Relaxed structures: P42/nmc HgI2(001) on Fd-3m Ge(100)

4 cells of HgI2(001) on 5 of Ge(100), with [010] along [01-3]; the film is strained by +1.6% and +1.6% in the plane and −2.1% along its normal. The learned potential PET-MAD placed the film on the substrate, for up to three pairs of terminations. DFT then relaxed up to 6 Å on each side of the interface, with the rest of the substrate held and the rest of the film rigid, and the same atoms of each slab alone.

The interface (80 Ge, 10 H, 16 Hg and 32 I atoms), relaxed in r2SCAN+rVV10:
138
Lattice="4.0008 8.0016 0 -8.0016 4.0008 0 0 0 60.48" pbc="T T F"
H -2.807 2.016 7.103
H -1.188 2.007 7.108
H -6.807 6.016 7.103
H -5.189 6.008 7.108
H -2.807 6.016 7.103
H -1.188 6.008 7.108
H 1.194 6.016 7.103
H 2.812 6.008 7.108
H -2.807 10.017 7.103
H -1.188 10.009 7.108
Ge -3.996 2.009 8.047
Ge 0.005 2.009 8.047
Ge -3.996 6.01 8.047
Ge 0.005 6.01 8.047
Ge -3.996 10.011 8.047
Ge 0.003 0.008 9.425
Ge -3.997 4.009 9.425
Ge 0.003 4.009 9.425
Ge -3.997 8.01 9.425
Ge 0.003 8.01 9.425
Ge -5.998 4.005 10.834
Ge -1.997 4.005 10.834
Ge 2.004 4.005 10.834
Ge -1.997 8.006 10.834
Ge 2.004 8.006 10.834
Ge -1.999 2.005 12.255
Ge -6 6.005 12.255
Ge -1.999 6.005 12.255
Ge 2.001 6.005 12.255
Ge -2 10.006 12.255
Ge -4.001 2 13.671
Ge 0 2 13.671
Ge -4.001 6.001 13.671
Ge 0 6.001 13.671
Ge -4.001 10.002 13.671
Ge 0 0 15.086
Ge -4.001 4.001 15.086
Ge 0 4.001 15.086
Ge -4.001 8.002 15.086
Ge 0 8.002 15.086
Ge -6.001 4.001 16.5
Ge -2 4.001 16.5
Ge 2 4.001 16.5
Ge -2 8.002 16.5
Ge 2 8.002 16.5
Ge -2 2 17.915
Ge -6.001 6.001 17.915
Ge -2 6.001 17.915
Ge 2 6.001 17.915
Ge -2 10.002 17.915
Ge -4.001 2 19.329
Ge 0 2 19.329
Ge -4.001 6.001 19.329
Ge 0 6.001 19.329
Ge -4.001 10.002 19.329
Ge 0 0 20.744
Ge -4.001 4.001 20.744
Ge 0 4.001 20.744
Ge -4.001 8.002 20.744
Ge 0 8.002 20.744
Ge -6.001 4.001 22.158
Ge -2 4.001 22.158
Ge 2 4.001 22.158
Ge -2 8.002 22.158
Ge 2 8.002 22.158
Ge -2 2 23.573
Ge -6.001 6.001 23.573
Ge -2 6.001 23.573
Ge 2 6.001 23.573
Ge -2 10.002 23.573
Ge -3.997 2.025 25.023
Ge 0.001 2.067 24.964
Ge -4.005 5.939 24.99
Ge 0 6.054 24.99
Ge -4.007 9.916 24.969
Ge 3.995 7.991 26.22
Ge -0.025 4.076 26.419
Ge -4.027 7.896 26.423
Ge -0.051 8.041 26.449
Ge -3.988 3.998 26.512
Ge 2.066 7.96 27.709
Ge -6.117 4.034 27.766
Ge 1.97 3.986 27.889
Ge -2.051 7.881 27.886
Ge -1.972 4.173 27.95
Ge -1.306 1.997 28.906
Ge -2.766 9.989 28.943
Ge -6.797 5.964 29.118
Ge 2.716 6.02 29.068
Ge -1.235 6.094 29.423
I -3.326 6.298 31.174
I -2.378 1.525 31.264
Hg -6.379 5.415 31.54
Hg 2.355 6.317 31.533
I -2.15 10.218 31.48
I 0.119 4.323 32.228
Hg -1.497 5.968 33.692
I 2.494 6.73 34.329
Hg -1.181 1.54 34.369
I -6.319 5.398 34.372
I -2.952 3.552 34.871
I -1.554 8.255 35.01
I -0.202 4.852 37.699
I -4.203 6.852 37.699
I 1.799 8.852 37.699
I -2.202 10.853 37.699
Hg -1.207 2.856 39.431
Hg -5.208 4.856 39.431
Hg 0.793 6.856 39.431
Hg -3.208 8.857 39.431
I 0.79 1.848 41.165
I -3.211 3.849 41.165
I 2.79 5.849 41.165
I -1.21 7.85 41.165
I -0.206 4.857 43.855
I -4.206 6.857 43.855
I 1.795 8.857 43.855
I -2.206 10.858 43.855
Hg 1.789 3.852 45.588
Hg -2.212 5.853 45.588
Hg 3.789 7.853 45.588
Hg -0.212 9.854 45.588
I 0.801 1.85 47.322
I -3.2 3.85 47.322
I 2.801 5.851 47.322
I -1.2 7.851 47.322
I -0.202 4.837 49.935
I -4.203 6.837 49.935
I 1.798 8.837 49.935
I -2.203 10.838 49.935
Hg -1.204 2.834 51.665
Hg -5.205 4.835 51.665
Hg 0.796 6.835 51.665
Hg -3.205 8.835 51.665
I 0.795 1.835 53.399
I -3.206 3.835 53.399
I 2.796 5.835 53.399
I -1.205 7.836 53.399

The strained slab of P42/nmc HgI2(001) alone (16 Hg and 32 I atoms), relaxed in r2SCAN+rVV10:
48
Lattice="4.0008 8.0016 0 -8.0016 4.0008 0 0 0 35.84" pbc="T T F"
I -0.132 4.926 7.041
I -4.133 6.926 7.041
I 1.868 8.927 7.041
I -2.132 10.927 7.041
Hg 1.866 3.924 8.773
Hg -2.135 5.925 8.773
Hg 3.866 7.925 8.773
Hg -0.134 9.926 8.773
I 0.874 1.922 10.5
I -3.126 3.922 10.5
I 2.875 5.922 10.5
I -1.126 7.923 10.5
I -0.13 4.927 13.1
I -4.131 6.927 13.1
I 1.87 8.928 13.1
I -2.131 10.928 13.1
Hg -1.136 2.931 14.832
Hg -5.137 4.931 14.832
Hg 0.865 6.932 14.832
Hg -3.136 8.932 14.832
I 0.862 1.924 16.566
I -3.139 3.924 16.566
I 2.862 5.925 16.566
I -1.139 7.925 16.566
I -0.134 4.932 19.256
I -4.135 6.932 19.256
I 1.867 8.933 19.256
I -2.134 10.933 19.256
Hg 1.86 3.928 20.988
Hg -2.14 5.928 20.988
Hg 3.861 7.928 20.988
Hg -0.14 9.929 20.988
I 0.872 1.925 22.722
I -3.128 3.925 22.722
I 2.873 5.926 22.722
I -1.128 7.926 22.722
I -0.131 4.912 25.335
I -4.131 6.912 25.335
I 1.87 8.913 25.335
I -2.131 10.913 25.335
Hg -1.133 2.91 27.065
Hg -5.133 4.91 27.065
Hg 0.868 6.91 27.065
Hg -3.133 8.911 27.065
I 0.867 1.91 28.799
I -3.134 3.91 28.799
I 2.867 5.911 28.799
I -1.133 7.911 28.799
